Relaxed structures from a DFT study of an N vacancy near the interface of SiO2 on GaN(1-100)

They can include metastable forms and reference structures, such as a clean host or a free molecule. Learned potentials proposed many of the starting structures, and made any amorphous part.

A reaction's end (Ga80H6N79O70Si35, charge +1), relaxed in r2SCAN:
270
Lattice="12.7344 0 0 0 10.3688 0 -0.7418 0.9081 25.2844" pbc="T T T"
N 10.888 4.689 0.435
Ga 10.904 2.714 0.593
N 4.571 4.829 0.62
Ga 10.931 7.919 0.637
Ga 1.394 8.028 0.614
N 10.856 9.872 0.626
N 1.468 10.017 0.595
Ga 1.403 2.781 0.671
N 7.71 4.598 0.705
N 1.393 4.734 0.662
Ga 7.742 8.001 0.68
Ga 4.595 2.872 0.791
Ga 4.551 8.053 0.798
N 4.625 10.005 0.817
Ga 7.735 2.683 0.936
N 7.701 9.969 0.892
Ga 12.521 0.223 1.481
Ga 12.482 5.41 1.468
N 12.513 2.172 1.565
Ga 6.166 5.416 1.646
Ga 9.333 5.351 1.55
Ga 2.967 5.467 1.585
N 9.342 7.297 1.62
N 12.544 7.361 1.581
Ga 9.35 0.195 1.708
Ga 2.989 0.271 1.683
N 9.406 2.139 1.722
N 2.982 2.221 1.671
N 2.924 7.408 1.671
N 6.162 7.359 1.673
Ga 6.152 0.254 1.825
N 6.113 2.192 1.822
N 12.503 4.771 3.345
Ga 12.51 2.809 3.402
N 2.972 4.797 3.427
N 9.344 4.76 3.419
Ga 12.526 7.995 3.412
N 12.525 9.958 3.363
Ga 2.967 2.842 3.488
Ga 9.37 2.808 3.512
N 6.152 4.789 3.486
Ga 2.943 8.013 3.494
Ga 6.16 7.989 3.507
Ga 9.347 7.959 3.452
N 9.349 9.916 3.514
N 2.966 9.97 3.492
Ga 6.149 2.84 3.593
N 6.149 9.937 3.6
Ga 1.351 5.417 4.322
Ga 10.942 5.407 4.332
Ga 1.35 0.237 4.353
Ga 4.54 0.237 4.443
Ga 7.768 0.217 4.439
Ga 10.96 0.212 4.363
N 1.357 2.192 4.366
N 4.538 2.19 4.447
N 7.773 2.175 4.441
N 10.961 2.167 4.402
Ga 4.55 5.432 4.386
Ga 7.765 5.411 4.38
N 1.353 7.367 4.398
N 4.545 7.376 4.414
N 7.76 7.355 4.413
N 10.951 7.356 4.377
Ga 1.362 2.824 6.198
Ga 10.936 2.82 6.22
N 1.363 4.779 6.178
N 4.569 4.785 6.227
N 7.758 4.775 6.225
N 10.929 4.775 6.189
Ga 1.367 8.006 6.226
Ga 4.553 8.009 6.249
Ga 7.751 8.003 6.242
Ga 10.944 8 6.211
N 1.362 9.961 6.2
N 10.941 9.953 6.212
Ga 4.555 2.832 6.257
Ga 7.762 2.823 6.258
N 4.544 9.958 6.265
N 7.752 9.953 6.268
N 2.95 2.183 7.128
N 12.517 2.181 7.141
Ga 2.958 5.422 7.103
Ga 6.168 5.42 7.144
Ga 9.35 5.414 7.135
Ga 12.513 5.415 7.116
N 9.355 7.366 7.148
Ga 2.942 10.6 7.139
Ga 6.145 10.6 7.149
Ga 9.355 10.6 7.138
Ga 12.521 10.596 7.131
N 6.161 2.188 7.162
N 9.353 2.185 7.176
N -0.21 7.365 7.173
N 2.955 7.373 7.17
N 6.15 7.371 7.175
Ga 2.965 2.821 8.941
N 2.974 4.776 8.936
Ga -0.226 2.826 8.956
Ga 6.165 2.839 8.983
Ga 9.334 2.83 9.005
N -0.228 4.782 8.97
N 6.182 4.792 8.997
N 9.344 4.778 8.986
Ga -0.196 8.003 9.008
Ga 2.962 8.018 9.01
Ga 6.142 8.011 9.01
Ga 9.347 8.021 8.965
N -0.224 9.952 8.971
N 2.945 9.961 8.976
N 6.133 9.96 8.98
N 9.335 9.974 8.982
N 1.368 2.153 9.834
Ga 1.39 5.441 9.829
N 4.564 2.181 9.86
N 10.931 2.2 9.931
Ga 4.561 5.433 9.857
Ga 7.777 5.408 9.942
Ga 10.918 5.416 9.907
N 7.771 7.361 9.895
N 10.926 7.367 9.919
Ga 1.362 10.558 9.906
Ga 4.535 10.591 9.891
Ga 7.719 10.626 9.861
Ga 10.933 10.611 9.875
N 7.739 2.216 9.959
N 1.399 7.378 9.985
N 4.537 7.384 9.968
Ga 1.399 2.83 11.602
N 1.425 4.793 11.636
Ga 4.555 2.841 11.655
N 4.573 4.8 11.667
Ga 7.777 8.036 11.678
Ga 10.983 8.011 11.731
N 1.338 9.894 11.748
N 4.499 9.962 11.718
N 7.694 9.977 11.666
N 10.922 9.958 11.712
Ga 7.713 2.854 11.813
Ga 10.941 2.853 11.755
N 7.819 4.805 11.833
N 10.902 4.818 11.781
Ga 4.526 8.027 11.821
Ga 1.265 7.934 11.911
N 2.954 2.215 12.519
Ga 9.29 10.607 12.548
N -0.161 2.136 12.596
N 9.345 2.166 12.632
Ga -0.148 5.36 12.557
Ga 3 5.423 12.633
Ga 6.145 5.387 12.646
N 6.218 7.343 12.606
Ga -0.231 10.536 12.639
N 6.096 2.153 12.727
Ga 2.928 10.589 12.709
Ga 6.102 10.557 12.656
N 9.393 7.468 12.786
Ga 9.371 5.463 12.87
N 3.028 7.374 13.085
H 9.375 2.401 13.626
H 11.919 6.878 13.981
O -0.158 4.389 14.134
O 2.904 4.472 14.145
Si 0.052 2.798 14.207
Si 2.908 2.881 14.153
O 6.007 4.433 14.187
Si 6.245 7.974 14.248
O -0.38 9.402 14.192
O 5.99 9.549 14.179
O 9.049 9.876 14.174
H 2.775 10.286 14.187
Si 5.768 2.861 14.334
Si 9.065 8.293 14.346
H 11.625 6.467 14.567
O 9.641 5.188 14.68
O 1.51 2.344 14.774
O 4.282 2.368 14.818
O 5.084 7.07 14.926
Si 3.514 7.515 14.878
O 7.696 7.64 14.909
O 11.685 1.951 15.042
Si 11.783 8.365 15.196
O 6.697 2.212 15.45
O 10.252 8.071 15.447
O 3.631 8.961 15.663
O 2.651 6.559 15.869
Si 9.49 4.752 16.234
O -0.073 7.561 16.207
O 8.027 4.155 16.509
Si 11.427 2.269 16.61
O 10.516 3.572 16.644
Si 7.318 2.752 16.835
O 8.24 1.484 17.159
O 10.765 0.993 17.341
O 0.117 2.577 17.287
O 9.785 5.896 17.344
Si 3.866 9.229 17.266
Si 2.739 6.504 17.512
O 2.738 10.344 17.624
Si 0.058 7.733 17.839
O 3.636 7.772 17.945
O 0.286 9.335 17.893
O 5.246 9.7 17.993
O 6.352 3.069 18.073
O 3.413 5.17 18.104
Si 9.367 1.018 18.175
O 1.259 6.712 18.161
O 11.452 7.394 18.62
Si 1.493 10.124 18.63
O 9.073 9.921 18.713
Si 10.102 6.511 18.805
Si 0.476 2.581 18.865
O 1.592 3.671 19.108
O 4.115 2.838 19.244
O 8.851 7.422 19.249
O 1.01 1.123 19.285
O 9.427 2.14 19.34
Si 3.111 4.096 19.294
Si 5.703 2.619 19.477
Si 5.629 9.907 19.589
O 11.915 2.972 19.717
O 1.925 9.07 19.734
O 6.037 1.083 19.783
Si 8.55 8.889 19.838
O 10.416 5.496 20.03
O 6.943 9.049 20.022
Si 10.621 2.329 20.424
O 4.359 9.617 20.573
O 6.274 3.449 20.747
O 3.235 4.694 20.776
O 11.018 0.849 20.894
O 3.365 7.255 20.881
Si 2.985 8.801 20.9
O 8.174 5.217 21.235
O 5.539 5.9 21.24
O 9.441 9.119 21.186
Si 9.763 4.958 21.418
O 10.095 3.373 21.531
Si 3.937 5.919 21.52
Si 6.662 4.776 21.579
O 12.085 8.931 21.787
Si 10.757 9.884 21.775
O 2.098 9.108 22.201
O 10.368 5.658 22.775
Si 0.6 9.246 22.814
O 3.502 5.81 23.085
O 0.327 10.834 23.117
O 6.616 4.658 23.199
O 10.541 10.438 23.27
O 2.637 0.889 23.833
O 8.219 11.023 23.808
O 8.268 6.552 23.925
O 5.436 11.066 23.877
Si 9.872 6.428 24.124
O 5.634 6.838 24.151
O 0.544 8.384 24.173
Si 9.751 1.026 24.267
Si 1.101 1.271 24.255
Si 6.882 5.841 24.263
O 10.091 2.591 24.36
O 0.78 2.833 24.354
Si 4.04 6.627 24.364
O 10.422 7.903 24.353
Si 6.872 1.156 24.534
Si 4.039 1.298 24.491
O 4.089 2.893 24.533
O 3.468 8.103 24.514
H 7.079 8.715 24.457
O 6.984 2.727 24.657
H 0.68 5.989 24.983

A reaction's end (Ga80H6N79O70Si35, charge +1), relaxed in r2SCAN:
270
Lattice="12.7344 0 0 0 10.3688 0 -0.7418 0.9081 25.2844" pbc="T T T"
N 10.881 4.697 0.423
Ga 10.9 2.723 0.583
N 4.561 4.844 0.623
Ga 10.929 7.931 0.636
Ga 1.388 8.046 0.604
N 10.849 9.884 0.634
N 1.459 10.035 0.594
Ga 1.398 2.798 0.675
N 7.699 4.616 0.695
N 1.388 4.751 0.667
Ga 7.731 8.019 0.681
Ga 4.586 2.889 0.795
Ga 4.541 8.064 0.788
N 4.615 10.019 0.817
Ga 7.726 2.704 0.94
N 7.693 9.987 0.894
Ga 12.516 0.241 1.482
Ga 9.326 5.365 1.54
Ga 12.474 5.426 1.466
N 12.507 2.191 1.571
Ga 6.156 5.432 1.644
Ga 2.96 5.486 1.59
N 9.336 7.314 1.616
N 12.543 7.378 1.584
Ga 9.344 0.212 1.708
Ga 2.981 0.289 1.682
N 2.975 2.24 1.681
N 9.401 2.157 1.722
N 2.916 7.427 1.672
N 6.148 7.375 1.673
Ga 6.142 0.272 1.823
N 6.105 2.212 1.83
Ga 12.508 2.834 3.407
N 2.964 4.822 3.438
N 9.342 4.784 3.421
N 12.502 4.796 3.353
Ga 9.345 7.979 3.448
Ga 12.528 8.018 3.413
N 12.526 9.982 3.37
Ga 9.37 2.831 3.513
Ga 2.962 2.867 3.497
N 6.141 4.813 3.495
Ga 2.936 8.037 3.494
Ga 6.144 8.01 3.504
N 9.348 9.938 3.519
N 2.963 9.994 3.496
Ga 6.142 2.864 3.6
N 6.143 9.959 3.602
Ga 1.347 5.443 4.34
Ga 10.942 5.432 4.34
Ga 7.765 0.243 4.435
Ga 10.96 0.237 4.365
Ga 1.35 0.266 4.358
Ga 4.538 0.264 4.446
N 1.353 2.222 4.384
N 7.771 2.201 4.446
N 10.96 2.194 4.413
Ga 7.76 5.433 4.381
Ga 4.536 5.457 4.402
N 1.351 7.395 4.414
N 4.531 7.402 4.428
N 7.749 7.377 4.397
N 10.954 7.382 4.38
N 4.531 2.218 4.463
Ga 1.363 2.861 6.216
Ga 10.944 2.853 6.231
N 1.36 4.816 6.207
N 7.753 4.804 6.235
N 10.94 4.809 6.208
Ga 1.372 8.042 6.24
Ga 7.734 8.03 6.216
Ga 10.953 8.029 6.21
N 1.372 9.998 6.211
N 10.951 9.984 6.219
Ga 4.549 2.866 6.272
Ga 7.763 2.852 6.263
N 4.544 4.82 6.255
Ga 4.536 8.039 6.262
N 4.549 9.989 6.27
N 7.754 9.982 6.266
Ga -0.203 0.267 7.136
Ga 2.957 0.271 7.146
Ga 9.358 0.267 7.13
Ga 6.156 5.449 7.15
Ga 9.353 5.437 7.142
N 9.341 7.387 7.097
Ga 6.152 0.264 7.153
N 2.948 2.226 7.162
N 6.162 2.22 7.17
N 9.358 2.219 7.186
N 12.52 2.222 7.169
Ga 2.938 5.458 7.16
Ga 12.518 5.454 7.158
N -0.197 7.407 7.2
N 2.943 7.411 7.221
N 6.14 7.401 7.165
Ga 9.311 8.046 8.883
Ga -0.213 2.885 8.985
Ga 2.966 2.884 8.977
Ga 6.169 2.869 8.99
Ga 9.345 2.866 9.018
N -0.217 4.839 9.022
N 2.932 4.841 9.018
N 6.16 4.823 9.003
N 9.353 4.811 9.005
Ga 6.13 8.047 8.992
Ga -0.177 8.057 9.03
N -0.191 10.004 8.988
N 2.978 9.999 8.979
N 6.156 9.995 8.987
N 9.353 10.002 8.975
Ga 2.953 8.054 9.069
N 10.886 7.385 9.819
Ga 10.949 10.681 9.846
N 1.376 2.235 9.88
N 4.571 2.221 9.878
Ga 7.764 5.434 9.928
Ga 4.552 5.473 9.894
N 7.755 7.393 9.853
Ga 4.566 10.63 9.904
Ga 1.413 10.651 9.881
Ga 7.746 10.656 9.873
N 7.749 2.238 9.959
N 10.943 2.247 9.957
Ga 10.926 5.41 9.982
Ga 1.35 5.479 10.002
N 4.55 7.425 9.998
N 1.394 7.444 10.157
H -0.322 7.2 11.372
Ga 10.654 8.152 11.509
Ga 7.746 8.062 11.636
Ga 1.383 2.881 11.679
Ga 4.581 2.892 11.67
N 4.558 4.846 11.71
N 1.5 10.027 11.697
N 4.575 9.991 11.733
N 7.756 10.007 11.687
N 10.934 9.998 11.684
Ga 10.982 2.849 11.819
Ga 7.734 2.869 11.809
N 7.79 4.808 11.792
N 1.302 4.85 11.835
N 10.947 4.795 11.867
Ga 4.62 8.054 11.854
H 12.231 7.059 12.105
Ga 1.627 8.176 12.101
N 2.991 2.279 12.545
N -0.131 2.016 12.629
N 6.274 7.366 12.636
N 9.338 7.425 12.629
Ga -0.149 10.416 12.559
Ga 9.324 10.642 12.631
N 6.12 2.182 12.728
N 9.353 2.187 12.678
Ga 2.971 5.412 12.703
Ga 6.16 5.409 12.666
Ga 6.164 10.591 12.676
Ga 3.036 10.696 12.724
Ga 9.352 5.418 12.813
Ga -0.243 5.282 13.099
N 3.147 7.383 13.15
O 0.137 8.584 13.494
H 9.364 2.474 13.662
Si 2.938 2.875 14.205
O 2.836 4.459 14.219
O 6.01 4.457 14.201
O 6.159 9.585 14.202
O 9.349 9.771 14.199
H 2.898 10.243 14.166
Si 0.093 2.489 14.303
Si 5.812 2.879 14.341
Si 6.428 8.012 14.28
Si 9.311 8.176 14.252
O -0.316 4.016 14.407
Si 12.226 7.35 14.461
O 9.36 5.104 14.608
O 1.608 2.184 14.818
O 4.334 2.388 14.84
O 7.901 7.656 14.883
O 10.69 7.671 14.904
O 5.274 7.118 14.979
Si 3.69 7.497 14.95
O 11.857 1.477 15.113
O 6.766 2.206 15.417
O 3.725 8.942 15.712
O 2.916 6.456 15.903
O 0.185 7.15 15.878
Si 9.373 4.589 16.138
O 10.217 3.201 16.153
Si 11.295 2.081 16.52
O 7.918 4.139 16.669
Si 7.256 2.689 16.884
O 8.15 1.413 17.241
O -0.213 2.768 17.303
O 9.905 5.613 17.279
Si 3.942 9.179 17.325
O 10.692 0.854 17.361
Si 2.861 6.404 17.547
Si 0.154 7.511 17.467
O 0.485 9.095 17.51
O 2.837 10.309 17.68
O 1.33 6.556 18.048
O 3.686 7.722 18.004
O 5.342 9.634 18.013
O 6.196 2.91 18.065
Si 9.328 1.005 18.223
O 3.506 5.077 18.201
O 11.536 7.266 18.289
Si 1.453 9.978 18.455
Si 10.19 6.438 18.649
Si 0.379 2.506 18.788
O 0.748 0.95 18.946
O 1.651 3.435 18.947
O 9.005 9.976 18.877
O 8.96 7.422 19.045
O 9.509 2.241 19.256
Si 3.089 3.98 19.341
Si 5.711 2.507 19.55
O 4.117 2.747 19.462
Si 5.664 9.8 19.626
O 1.822 9.033 19.686
Si 8.565 8.779 19.84
O 6.073 0.974 19.88
O 12.021 2.898 19.896
O 10.454 5.546 19.99
O 6.948 8.881 20.056
Si 10.612 2.346 20.447
O 4.325 9.509 20.516
O 6.393 3.382 20.738
O 3.032 4.639 20.81
Si 2.911 8.75 20.83
O 10.83 0.83 20.932
O 3.264 7.193 20.872
O 8.145 5.306 21.158
O 5.421 5.759 21.196
O 9.449 8.945 21.21
Si 9.74 5.019 21.355
O 10.037 3.427 21.496
Si 6.662 4.762 21.534
Si 3.822 5.846 21.509
O 12.07 8.949 21.778
Si 10.699 9.832 21.789
O 2.072 9.127 22.151
O 10.329 5.698 22.736
Si 0.589 9.272 22.791
O 3.45 5.791 23.097
O 0.309 10.861 23.109
O 6.672 4.675 23.16
O 10.509 10.383 23.295
O 2.625 0.898 23.833
O 8.207 11.046 23.811
O 8.258 6.598 23.941
O 5.425 11.085 23.878
Si 9.863 6.445 24.106
O 5.612 6.818 24.114
Si 1.089 1.288 24.249
Si 6.881 5.852 24.242
O 0.55 8.417 24.16
Si 9.747 1.021 24.267
O 10.105 2.585 24.356
O 0.777 2.851 24.359
Si 4.02 6.624 24.351
O 10.44 7.904 24.361
Si 6.86 1.178 24.534
Si 4.026 1.312 24.49
O 4.073 2.908 24.538
O 3.461 8.106 24.508
H 7.035 8.725 24.458
O 6.963 2.751 24.66
H 0.677 6.003 24.986

A reaction's end (Ga80H6N79O70Si35, charge +1), relaxed in r2SCAN:
270
Lattice="12.7344 0 0 0 10.3688 0 -0.7418 0.9081 25.2844" pbc="T T T"
N 10.883 4.691 0.431
Ga 10.902 2.717 0.586
N 4.566 4.835 0.621
Ga 10.929 7.923 0.634
Ga 1.39 8.036 0.606
N 10.851 9.876 0.628
N 1.463 10.025 0.593
Ga 1.4 2.789 0.671
N 7.703 4.605 0.699
N 1.389 4.742 0.662
Ga 7.737 8.008 0.674
Ga 4.59 2.88 0.791
Ga 4.546 8.057 0.789
N 4.619 10.011 0.815
Ga 7.73 2.692 0.938
N 7.696 9.976 0.89
Ga 12.517 0.231 1.478
Ga 9.328 5.356 1.544
Ga 12.477 5.417 1.465
N 12.51 2.18 1.566
Ga 6.162 5.423 1.644
Ga 2.963 5.476 1.584
N 9.338 7.304 1.616
N 12.542 7.368 1.58
Ga 9.346 0.202 1.705
Ga 2.984 0.279 1.679
N 9.403 2.146 1.721
N 2.978 2.23 1.674
N 2.92 7.417 1.667
N 6.157 7.366 1.668
Ga 6.147 0.262 1.821
N 6.108 2.2 1.825
N 12.502 4.782 3.347
Ga 12.509 2.82 3.402
N 2.968 4.809 3.43
N 9.343 4.77 3.419
Ga 9.347 7.968 3.446
Ga 12.527 8.005 3.408
N 12.525 9.969 3.364
Ga 9.37 2.818 3.511
Ga 2.965 2.854 3.49
N 6.148 4.8 3.49
Ga 2.941 8.025 3.488
Ga 6.158 7.999 3.499
N 9.349 9.925 3.514
N 2.966 9.982 3.491
Ga 6.147 2.851 3.595
N 6.148 9.947 3.598
Ga 1.349 5.429 4.327
Ga 10.943 5.419 4.335
Ga 7.768 0.229 4.434
Ga 10.96 0.224 4.361
Ga 1.35 0.251 4.351
Ga 4.541 0.251 4.44
N 1.355 2.206 4.373
N 7.773 2.188 4.443
N 10.961 2.18 4.407
Ga 4.544 5.443 4.391
Ga 7.764 5.422 4.381
N 1.353 7.38 4.397
N 4.543 7.388 4.409
N 7.758 7.365 4.405
N 10.953 7.367 4.375
N 4.535 2.204 4.452
Ga 1.361 2.842 6.204
Ga 10.94 2.835 6.224
N 1.361 4.796 6.19
N 4.557 4.801 6.24
N 7.759 4.79 6.233
N 10.935 4.79 6.198
Ga 1.371 8.024 6.221
Ga 4.555 8.024 6.238
Ga 7.751 8.016 6.23
Ga 10.95 8.014 6.206
N 1.367 9.98 6.201
N 10.947 9.968 6.213
Ga 4.553 2.849 6.261
Ga 7.765 2.837 6.26
N 4.549 9.974 6.263
N 7.757 9.967 6.265
N 2.948 2.207 7.142
Ga 2.947 5.438 7.128
Ga 6.163 5.436 7.144
Ga 9.356 5.426 7.143
Ga 12.515 5.435 7.133
N 9.355 7.377 7.129
Ga -0.209 10.614 7.133
Ga 2.95 10.623 7.134
Ga 6.152 10.616 7.147
Ga 9.359 10.616 7.136
N 6.162 2.204 7.163
N 9.357 2.202 7.183
N 12.518 2.2 7.156
N -0.202 7.385 7.177
N 2.96 7.389 7.164
N 6.15 7.386 7.163
Ga 9.346 8.032 8.936
Ga 9.341 2.849 9.013
Ga -0.224 2.855 8.97
Ga 2.965 2.853 8.956
Ga 6.168 2.854 8.984
N -0.224 4.808 8.995
N 2.946 4.806 8.981
N 6.17 4.808 8.998
N 9.356 4.797 9.004
Ga -0.183 8.027 9.008
Ga 2.983 8.041 8.989
Ga 6.148 8.031 8.992
N -0.209 9.977 8.979
N 2.959 9.987 8.971
N 6.148 9.98 8.979
N 9.348 9.987 8.979
N 1.369 2.205 9.863
N 4.567 2.204 9.865
N 10.937 2.225 9.949
Ga 7.771 5.424 9.93
Ga 1.36 5.457 9.911
Ga 4.553 5.455 9.869
N 7.77 7.378 9.867
N 10.926 7.373 9.881
Ga 1.381 10.614 9.892
Ga 4.551 10.614 9.887
Ga 7.737 10.64 9.867
Ga 10.94 10.642 9.873
N 7.744 2.227 9.956
Ga 10.932 5.42 9.952
N 1.433 7.402 9.984
N 4.549 7.406 9.961
Ga 7.779 8.051 11.649
Ga 10.89 8.082 11.643
Ga 1.379 2.847 11.651
Ga 4.561 2.868 11.658
N 4.545 4.828 11.685
N 1.405 9.967 11.722
N 4.529 9.98 11.713
N 7.72 9.994 11.678
N 10.918 9.994 11.702
Ga 10.95 2.821 11.795
Ga 7.719 2.861 11.807
N 7.795 4.807 11.804
N 10.917 4.805 11.842
N 1.321 4.856 11.764
Ga 4.571 8.047 11.812
Ga 1.493 8.069 11.833
H -0.197 7.616 12.034
N 2.966 2.249 12.53
N -0.148 2.067 12.633
Ga 6.142 5.403 12.643
N 6.238 7.359 12.594
Ga 9.303 10.613 12.601
N 6.101 2.171 12.719
N 9.336 2.172 12.663
Ga 2.975 5.422 12.677
N 9.38 7.447 12.69
Ga -0.207 10.445 12.664
Ga 2.974 10.637 12.71
Ga 6.126 10.576 12.657
Ga 9.337 5.45 12.844
Ga -0.235 5.166 12.872
N 3.029 7.389 13.081
H 9.35 2.446 13.648
H 12.244 6.653 13.821
O -0.21 9.132 14.033
Si 2.922 2.868 14.182
O 2.837 4.457 14.182
O 5.999 4.454 14.182
Si 6.307 7.992 14.239
O 6.049 9.567 14.18
O 9.185 9.804 14.201
H 2.859 10.272 14.175
Si 0.076 2.581 14.296
Si 5.794 2.878 14.329
Si 9.17 8.212 14.298
O -0.246 4.146 14.361
O 9.455 5.104 14.629
O 1.576 2.22 14.81
O 4.315 2.386 14.826
Si 11.997 7.86 14.826
O 5.129 7.094 14.899
Si 3.557 7.524 14.902
O 7.763 7.63 14.869
O 11.776 1.63 15.094
O 10.437 7.768 15.186
O 6.75 2.224 15.416
O 3.661 8.959 15.688
O 2.75 6.518 15.877
O 0.029 7.287 16.075
Si 9.417 4.664 16.183
O 10.334 3.346 16.363
Si 11.35 2.143 16.578
O 7.948 4.169 16.624
Si 7.284 2.725 16.859
O 8.198 1.454 17.189
O -0.045 2.682 17.284
O 9.87 5.734 17.314
Si 3.898 9.2 17.299
O 10.732 0.922 17.416
Si 2.787 6.449 17.526
Si 0.092 7.609 17.67
O 0.38 9.202 17.687
O 2.788 10.325 17.664
O 3.662 7.736 17.965
O 5.29 9.66 18.004
O 6.25 2.966 18.057
O 3.447 5.109 18.135
O 1.295 6.632 18.136
Si 9.323 1.011 18.219
O 11.488 7.335 18.493
Si 1.459 10.043 18.544
Si 10.141 6.466 18.733
Si 0.409 2.542 18.831
O 8.999 9.945 18.798
O 0.858 1.028 19.126
O 1.605 3.551 19.052
O 8.889 7.407 19.139
O 9.416 2.191 19.325
Si 3.093 4.034 19.316
O 4.104 2.782 19.357
Si 5.697 2.553 19.513
Si 5.638 9.848 19.611
O 1.859 9.043 19.715
O 6.054 1.021 19.836
O 11.931 2.94 19.798
Si 8.537 8.818 19.843
O 10.426 5.513 20.02
O 6.926 8.947 20.053
Si 10.587 2.334 20.442
O 4.326 9.571 20.543
O 6.328 3.415 20.737
O 3.135 4.673 20.789
O 10.904 0.831 20.909
O 3.316 7.23 20.885
Si 2.937 8.778 20.868
O 8.154 5.263 21.207
O 5.48 5.835 21.214
O 9.434 9.014 21.198
Si 9.745 4.983 21.396
O 10.051 3.393 21.531
Si 3.88 5.886 21.514
Si 6.656 4.767 21.556
O 12.07 8.937 21.781
Si 10.715 9.848 21.779
O 2.077 9.121 22.18
O 10.35 5.673 22.761
Si 0.585 9.259 22.802
O 3.479 5.797 23.092
O 0.31 10.848 23.114
O 6.631 4.663 23.18
O 10.518 10.403 23.28
O 2.628 0.894 23.831
O 8.211 11.036 23.806
O 8.261 6.568 23.932
O 5.429 11.076 23.875
Si 9.866 6.434 24.117
O 5.623 6.83 24.136
Si 1.092 1.279 24.25
O 0.538 8.399 24.166
Si 9.747 1.021 24.264
Si 6.878 5.842 24.251
O 10.1 2.584 24.358
O 0.777 2.842 24.354
Si 4.03 6.624 24.356
O 10.426 7.901 24.356
Si 6.864 1.167 24.531
Si 4.03 1.304 24.487
O 4.08 2.9 24.534
O 3.462 8.103 24.508
H 7.065 8.72 24.452
O 6.973 2.738 24.658
H 0.677 5.996 24.982
